Relaxed structures: Pnma SrY2O4(100) on Fd-3m Si(111)

2 cells of SrY2O4(100) on 6 of Si(111), with [010] along [1-21]; the film is strained by −2.3% and −3.1% in the plane and +2.2% along its normal. The learned potential PET-MAD placed the film on the substrate, for up to three pairs of terminations. DFT then relaxed up to 6 Å on each side of the interface, with the rest of the substrate held and the rest of the film rigid, and the same atoms of each slab alone.

The interface (6 H, 64 O, 96 Si, 16 Sr and 32 Y atoms), relaxed in r2SCAN+rVV10:
214
Lattice="0 6.6516 0 -11.5209 0 0 0 0 60.48" pbc="T T F"
H -11.509 0.006 7.164
H -7.669 0.006 7.164
H -3.829 0.006 7.164
H -9.589 3.332 7.164
H -5.749 3.332 7.164
H -1.909 3.332 7.164
Si -11.512 0.004 8.658
Si -7.672 0.004 8.658
Si -3.832 0.004 8.658
Si -9.592 3.33 8.658
Si -5.752 3.33 8.658
Si -1.911 3.33 8.658
Si -9.593 1.111 9.414
Si -5.753 1.111 9.414
Si -1.913 1.111 9.414
Si -11.513 4.437 9.414
Si -7.673 4.437 9.414
Si -3.833 4.437 9.414
Si -9.591 1.112 11.763
Si -5.751 1.112 11.763
Si -1.911 1.112 11.763
Si -11.512 4.438 11.763
Si -7.671 4.438 11.763
Si -3.831 4.438 11.763
Si -11.511 2.22 12.543
Si -7.671 2.22 12.543
Si -3.831 2.22 12.543
Si -9.591 5.546 12.543
Si -5.751 5.546 12.543
Si -1.911 5.546 12.543
Si -7.681 2.217 14.89
Si -3.84 2.217 14.89
Si 0 2.217 14.89
Si -9.601 5.543 14.89
Si -5.76 5.543 14.89
Si -1.92 5.543 14.89
Si -7.681 0 15.673
Si -3.84 0 15.673
Si 0 0 15.673
Si -9.601 3.326 15.673
Si -5.76 3.326 15.673
Si -1.92 3.326 15.673
Si -7.681 0 18.025
Si -3.84 0 18.025
Si 0 0 18.025
Si -9.601 3.326 18.025
Si -5.76 3.326 18.025
Si -1.92 3.326 18.025
Si -9.601 1.109 18.809
Si -5.76 1.109 18.809
Si -1.92 1.109 18.809
Si -7.681 4.434 18.809
Si -3.84 4.434 18.809
Si 0 4.434 18.809
Si -9.601 1.109 21.161
Si -5.76 1.109 21.161
Si -1.92 1.109 21.161
Si -7.681 4.434 21.161
Si -3.84 4.434 21.161
Si 0 4.434 21.161
Si -7.681 2.217 21.945
Si -3.84 2.217 21.945
Si 0 2.217 21.945
Si -9.601 5.543 21.945
Si -5.76 5.543 21.945
Si -1.92 5.543 21.945
Si -7.681 2.217 24.296
Si -3.84 2.217 24.296
Si 0 2.217 24.296
Si -9.601 5.543 24.296
Si -5.76 5.543 24.296
Si -1.92 5.543 24.296
Si -7.681 0 25.08
Si -3.84 0 25.08
Si 0 0 25.08
Si -9.601 3.326 25.08
Si -5.76 3.326 25.08
Si -1.92 3.326 25.08
Si -3.84 0.034 27.402
Si -5.779 3.338 27.436
Si -1.849 3.308 27.416
Si -11.431 6.621 27.436
Si -9.579 3.294 27.457
Si -7.726 6.648 27.488
Si -3.795 4.445 28.041
Si -1.857 1.058 28.095
Si -5.771 1.112 28.211
Si -11.473 4.415 28.264
Si -7.68 4.433 28.298
Si -9.613 1.131 28.409
Si -1.919 1.101 30.413
Si -3.765 4.555 30.352
Si -5.979 1.181 30.615
Si -3.929 2.252 30.636
Si -11.334 4.443 30.637
Si -7.803 4.379 30.7
Si -9.658 1.08 30.849
Si -5.801 5.552 30.96
Si -1.739 5.549 31.334
Si -0.18 2.249 31.491
Si -7.761 2.238 31.77
Si -9.563 5.542 31.784
O -1.779 5.543 33.038
Sr -3.862 0.486 33.148
O -0.808 2.244 33.069
Sr -3.788 3.849 33.28
O -5.19 2.188 34.286
O -5.241 5.501 34.26
Y -0.74 0.56 34.687
Y -6.834 3.839 34.749
Y -0.71 3.887 34.694
Y -6.816 0.558 34.768
O -10.172 0.55 34.978
O -10.157 3.866 34.993
O -2.902 0.552 35.393
O -2.86 3.85 35.477
O -7.715 2.198 35.727
O -7.725 5.525 35.652
O -0.595 2.209 36.223
O -0.581 5.548 36.242
Y -9.802 2.204 36.342
Y -4.09 2.193 36.324
Y -9.794 5.539 36.329
Y -4.081 5.528 36.315
O -5.565 0.526 36.764
O -5.561 3.869 36.758
O -9.061 0.539 37.783
O -9.062 3.872 37.783
Sr -1.245 0.544 38.115
Sr -7.059 2.206 38.119
Sr -1.255 3.872 38.099
Sr -7.059 5.527 38.099
O -3.29 5.529 38.439
O -3.29 2.197 38.452
O -11.337 2.206 39.379
O -11.337 5.532 39.379
Y -9.798 0.537 39.858
O -6.23 0.549 39.885
Y -4.013 0.536 39.873
Y -9.798 3.863 39.858
O -6.23 3.874 39.885
Y -4.013 3.862 39.873
O -8.577 2.201 40.505
O -8.577 5.527 40.505
O -2.052 0.547 40.825
O -2.052 3.873 40.825
O -4.398 2.197 41.44
O -4.398 5.523 41.44
Y -6.613 2.207 41.453
Y -0.826 2.211 41.467
Y -6.613 5.533 41.453
Y -0.826 5.537 41.467
O -10.809 0.543 41.947
O -10.809 3.869 41.947
O -7.329 0.548 42.84
O -7.329 3.874 42.84
Sr -3.604 0.556 43.237
Sr -9.366 2.219 43.212
Sr -3.604 3.882 43.237
Sr -9.366 5.545 43.212
O -1.569 2.21 43.609
O -1.569 5.536 43.609
O -5.047 2.205 44.503
O -5.047 5.531 44.503
O -10.157 0.534 45.009
Y -6.584 0.547 44.982
Y -0.852 0.544 44.995
O -10.157 3.859 45.009
Y -6.584 3.873 44.982
Y -0.852 3.87 44.995
O -7.81 2.209 45.624
O -7.81 5.535 45.624
O -2.814 0.534 45.946
O -2.814 3.86 45.946
Y -9.772 2.201 46.576
Y -4.036 2.196 46.592
O -0.467 2.21 46.564
Y -9.772 5.526 46.576
Y -4.036 5.522 46.592
O -0.467 5.536 46.564
O -5.575 0.541 47.07
O -5.575 3.866 47.07
O -9.072 0.539 47.976
O -9.072 3.865 47.976
Sr -1.329 0.544 48.346
Sr -1.329 3.87 48.346
Sr -6.968 2.205 48.364
Sr -6.968 5.531 48.364
O -3.299 2.203 48.7
O -3.299 5.529 48.7
O -11.322 2.204 49.669
O -11.322 5.53 49.669
Y -9.762 0.541 50.081
O -6.301 0.539 50.135
Y -9.762 3.866 50.081
O -6.301 3.865 50.135
Y -4.035 0.538 50.211
Y -4.035 3.864 50.211
O -8.646 2.204 50.846
O -8.646 5.53 50.846
O -1.923 0.54 50.855
O -1.923 3.866 50.855
O -4.419 2.201 51.57
Y -0.851 2.202 51.587
O -4.419 5.527 51.57
Y -0.851 5.528 51.587
Y -6.551 2.202 51.775
Y -6.551 5.527 51.775
O -10.906 0.54 52.345
O -10.906 3.866 52.345
O -7.514 0.539 53.027
O -7.514 3.865 53.027
Sr -9.254 2.204 53.269
Sr -9.254 5.53 53.269

The strained slab of Pnma SrY2O4(100) alone (64 O, 16 Sr and 32 Y atoms), relaxed in r2SCAN+rVV10:
112
Lattice="0 6.6516 0 -11.5209 0 0 0 0 33.6" pbc="T T F"
Sr -3.363 0.546 6.782
Sr -3.362 3.872 6.782
O -1.606 2.209 6.98
O -1.606 5.535 6.98
O -5.026 2.209 7.661
O -5.027 5.535 7.66
Y -0.661 0.545 8.255
Y -0.661 3.871 8.255
O -10.049 0.546 8.442
Y -6.486 0.546 8.444
O -10.049 3.872 8.442
Y -6.486 3.872 8.444
O -2.776 0.546 9.154
O -7.558 2.209 9.157
O -2.777 3.872 9.154
O -7.558 5.535 9.157
Y -9.665 2.208 9.81
Y -9.665 5.534 9.81
O -0.417 2.209 9.882
O -0.417 5.535 9.882
Y -3.875 2.209 9.953
Y -3.875 5.535 9.953
O -5.43 0.546 10.35
O -5.43 3.872 10.35
O -8.921 0.546 11.317
O -8.921 3.872 11.317
Sr -1.076 0.549 11.675
Sr -6.965 2.211 11.693
Sr -1.076 3.874 11.676
Sr -6.965 5.537 11.693
O -3.168 2.206 12.039
O -3.168 5.532 12.039
O -11.201 2.211 12.955
O -11.201 5.537 12.955
Y -9.662 0.542 13.434
Y -3.877 0.541 13.449
Y -9.662 3.868 13.434
Y -3.877 3.867 13.449
O -6.093 0.554 13.461
O -6.093 3.879 13.461
O -8.441 2.206 14.081
O -8.441 5.532 14.081
O -1.916 0.552 14.401
O -1.916 3.878 14.401
Y -6.477 2.212 15.03
O -4.261 2.203 15.017
Y -0.69 2.216 15.043
Y -6.477 5.538 15.03
O -4.261 5.528 15.017
Y -0.69 5.542 15.043
O -10.673 0.548 15.524
O -10.673 3.874 15.524
O -7.193 0.553 16.416
O -7.193 3.879 16.416
Sr -3.468 0.562 16.814
Sr -9.23 2.224 16.788
Sr -3.468 3.887 16.814
Sr -9.23 5.55 16.788
O -1.433 2.215 17.186
O -1.433 5.541 17.186
O -4.911 2.21 18.08
O -4.911 5.536 18.08
O -10.021 0.539 18.585
Y -0.716 0.55 18.571
Y -6.447 0.552 18.559
O -10.021 3.865 18.585
Y -6.447 3.878 18.559
Y -0.716 3.875 18.571
O -7.674 2.215 19.201
O -7.674 5.54 19.201
O -2.678 0.539 19.523
O -2.678 3.865 19.523
O -0.33 2.215 20.14
O -0.33 5.541 20.14
Y -9.636 2.206 20.153
Y -3.9 2.201 20.168
Y -9.636 5.532 20.153
Y -3.9 5.527 20.168
O -5.439 0.546 20.646
O -5.439 3.872 20.646
O -8.935 0.544 21.552
O -8.935 3.87 21.552
Sr -1.193 0.549 21.923
Sr -6.832 2.211 21.94
Sr -1.193 3.875 21.923
Sr -6.832 5.536 21.94
O -3.162 2.208 22.276
O -3.162 5.534 22.276
O -11.185 2.209 23.245
O -11.185 5.535 23.245
Y -9.626 0.546 23.658
O -6.165 0.544 23.712
Y -9.626 3.872 23.658
O -6.165 3.87 23.712
Y -3.899 0.543 23.787
Y -3.899 3.869 23.787
O -1.786 0.545 24.432
O -8.51 2.209 24.422
O -1.786 3.871 24.432
O -8.51 5.535 24.422
O -4.282 2.207 25.147
O -4.282 5.532 25.147
Y -0.715 2.207 25.163
Y -0.715 5.533 25.163
Y -6.415 2.207 25.351
Y -6.415 5.533 25.351
O -10.77 0.545 25.921
O -10.77 3.871 25.921
O -7.378 0.544 26.604
O -7.378 3.87 26.604
Sr -9.118 2.209 26.846
Sr -9.118 5.535 26.846
